Relaxed structures: Cmcm SnSe(010) on P42/mnm TiO2(100)

3 cells of SnSe(010) on 4 of TiO2(100), with [101] along [001]; the film is strained by +2.0% and −1.4% in the plane and +0.1% along its normal. The learned potential PET-MAD placed the film on the substrate, for up to three pairs of terminations. DFT then relaxed up to 6 Å on each side of the interface, with the rest of the substrate held and the rest of the film rigid, and the same atoms of each slab alone.

The interface (64 O, 24 Se, 24 Sn and 32 Ti atoms), relaxed in r2SCAN+rVV10:
144
Lattice="-5.9148 0 0 -2.9574 -9.175 0 0 0 56" pbc="T T F"
O -5.917 -7.46 7.425
O -2.959 -7.46 7.425
O -5.917 -2.873 7.425
O -2.959 -2.873 7.425
Ti -7.397 -6.964 8.4
Ti -4.44 -6.964 8.4
Ti -4.44 -2.377 8.4
Ti -1.482 -2.377 8.4
O -5.912 -5.762 9.182
O -2.955 -5.762 9.182
O -5.912 -1.175 9.182
O -2.955 -1.175 9.182
O -7.393 -8.17 9.768
O -4.435 -8.17 9.768
O -4.435 -3.583 9.768
O -1.478 -3.583 9.768
Ti -5.925 -4.62 10.642
Ti -2.967 -4.62 10.642
Ti -5.925 -0.033 10.642
Ti -2.967 -0.033 10.642
O -7.394 -5.435 11.536
O -4.437 -5.435 11.536
O -4.437 -0.848 11.536
O -1.479 -0.848 11.536
O -5.914 -7.725 12.05
O -2.957 -7.725 12.05
O -5.914 -3.138 12.05
O -2.957 -3.138 12.05
Ti -7.393 -6.881 12.955
Ti -4.436 -6.881 12.955
Ti -4.436 -2.294 12.955
Ti -1.479 -2.294 12.955
O -5.915 -5.983 13.853
O -2.957 -5.983 13.853
O -5.915 -1.396 13.853
O -2.957 -1.396 13.853
O -7.393 -8.277 14.351
O -4.436 -8.277 14.351
O -4.436 -3.689 14.351
O -1.479 -3.689 14.351
Ti -5.915 -4.588 15.249
Ti -2.957 -4.588 15.249
Ti -2.957 0 15.249
Ti 0 0 15.249
O -7.394 -5.485 16.147
O -4.436 -5.485 16.147
O -4.436 -0.898 16.147
O -1.479 -0.898 16.147
O -5.915 -7.779 16.645
O -2.957 -7.779 16.645
O -5.915 -3.192 16.645
O -2.957 -3.192 16.645
Ti -7.393 -6.881 17.543
Ti -4.436 -6.881 17.543
Ti -4.436 -2.294 17.543
Ti -1.479 -2.294 17.543
O -5.915 -5.983 18.441
O -2.957 -5.983 18.441
O -5.915 -1.396 18.441
O -2.957 -1.396 18.441
O -7.393 -8.277 18.938
O -4.436 -8.277 18.938
O -4.436 -3.689 18.938
O -1.479 -3.689 18.938
Ti -5.915 -4.588 19.836
Ti -2.957 -4.588 19.836
Ti -2.957 0 19.836
Ti 0 0 19.836
O -7.396 -5.448 20.748
O -4.436 -5.447 20.748
O -4.438 -0.86 20.737
O -1.48 -0.86 20.736
O -5.918 -7.746 21.278
O -2.96 -7.744 21.276
O -5.917 -3.158 21.257
O -2.961 -3.154 21.253
Ti -4.437 -2.312 22.129
Ti -1.484 -2.314 22.13
Ti -7.398 -6.901 22.157
Ti -4.438 -6.902 22.157
O -5.92 -5.864 23.025
O -2.961 -5.866 23.047
O -5.92 -1.282 22.996
O -2.962 -1.276 22.996
O -7.401 -8.065 23.631
O -4.442 -8.065 23.629
O -4.433 -3.467 23.605
O -1.493 -3.468 23.602
Ti -5.92 -4.622 24.358
Ti -2.966 -4.644 24.412
Ti -5.924 -0.091 24.375
Ti -2.968 -0.088 24.38
O -4.447 -0.651 25.339
O -1.49 -0.643 25.343
O -7.381 -5.132 25.393
O -4.465 -5.141 25.38
Sn -3.049 -2.615 27.768
Sn -3.053 -8.789 28.021
Sn -6.058 -5.751 27.968
Se -6.018 -2.914 28.085
Se -5.983 -9.024 28.204
Se -3.02 -5.981 28.235
Se -3.069 -2.918 30.497
Se -3.044 -9.05 30.721
Se -5.988 -5.974 30.744
Sn -6.016 -2.71 30.805
Sn -6.028 -8.786 30.907
Sn -3.082 -5.708 30.895
Sn -4.497 -7.506 33.826
Sn -1.54 -4.448 33.826
Sn -4.497 -1.39 33.826
Se -7.454 -7.506 34.072
Se -4.497 -4.448 34.072
Se -1.54 -1.39 34.072
Se -4.497 -7.506 36.533
Se -1.54 -4.448 36.533
Se -4.497 -1.39 36.533
Sn -7.454 -7.506 36.78
Sn -4.497 -4.448 36.78
Sn -1.54 -1.39 36.78
Sn -3.018 -9.036 39.698
Sn -5.976 -5.977 39.698
Sn -3.018 -2.919 39.698
Se -5.976 -9.036 39.944
Se -3.018 -5.977 39.944
Se -5.976 -2.919 39.944
Se -3.018 -9.036 42.405
Se -5.976 -5.977 42.405
Se -3.018 -2.919 42.405
Sn -5.976 -9.036 42.651
Sn -3.018 -5.977 42.651
Sn -5.976 -2.919 42.651
Sn -4.342 -7.898 45.613
Sn -7.299 -4.84 45.613
Sn -4.342 -1.781 45.613
Se -7.404 -7.633 45.874
Se -4.447 -4.575 45.874
Se -1.489 -1.517 45.874
Se -4.454 -7.627 48.314
Se -1.497 -4.569 48.314
Se -4.454 -1.511 48.314
Sn -7.349 -7.884 48.577
Sn -4.392 -4.825 48.577
Sn -1.435 -1.767 48.577

The strained slab of Cmcm SnSe(010) alone (24 Se and 24 Sn atoms), relaxed in r2SCAN+rVV10:
48
Lattice="-5.9148 0 0 -2.9574 -9.175 0 0 0 34.56" pbc="T T F"
Sn -2.932 -8.771 7.002
Sn -5.81 -5.723 7.022
Sn -2.965 -2.648 7.002
Se -5.947 -9.021 7.26
Se -2.903 -5.977 7.265
Se -5.837 -2.923 7.272
Se -2.98 -9.022 9.697
Se -5.857 -5.974 9.716
Se -2.882 -2.918 9.695
Sn -5.901 -8.768 9.964
Sn -2.873 -5.716 9.969
Sn -5.94 -2.647 9.974
Sn -4.221 -7.403 12.87
Sn -7.178 -4.345 12.87
Sn -4.221 -1.286 12.87
Se -7.178 -7.403 13.117
Se -4.221 -4.345 13.117
Se -1.264 -1.286 13.117
Se -4.221 -7.403 15.578
Se -7.178 -4.345 15.578
Se -4.221 -1.286 15.578
Sn -7.178 -7.403 15.824
Sn -4.221 -4.345 15.824
Sn -1.264 -1.286 15.824
Sn -8.657 -8.932 18.742
Sn -5.7 -5.874 18.742
Sn -2.742 -2.815 18.742
Se -5.7 -8.932 18.988
Se -2.742 -5.874 18.988
Se -5.7 -2.815 18.988
Se -8.657 -8.932 21.449
Se -5.7 -5.874 21.449
Se -2.742 -2.815 21.449
Sn -5.7 -8.932 21.696
Sn -2.742 -5.874 21.696
Sn -5.7 -2.815 21.696
Sn -4.066 -7.794 24.657
Sn -7.023 -4.736 24.657
Sn -4.066 -1.678 24.657
Se -7.128 -7.53 24.918
Se -4.17 -4.472 24.918
Se -1.213 -1.413 24.918
Se -4.178 -7.524 27.358
Se -7.135 -4.465 27.358
Se -4.178 -1.407 27.358
Sn -7.073 -7.78 27.622
Sn -4.116 -4.722 27.622
Sn -1.159 -1.663 27.622
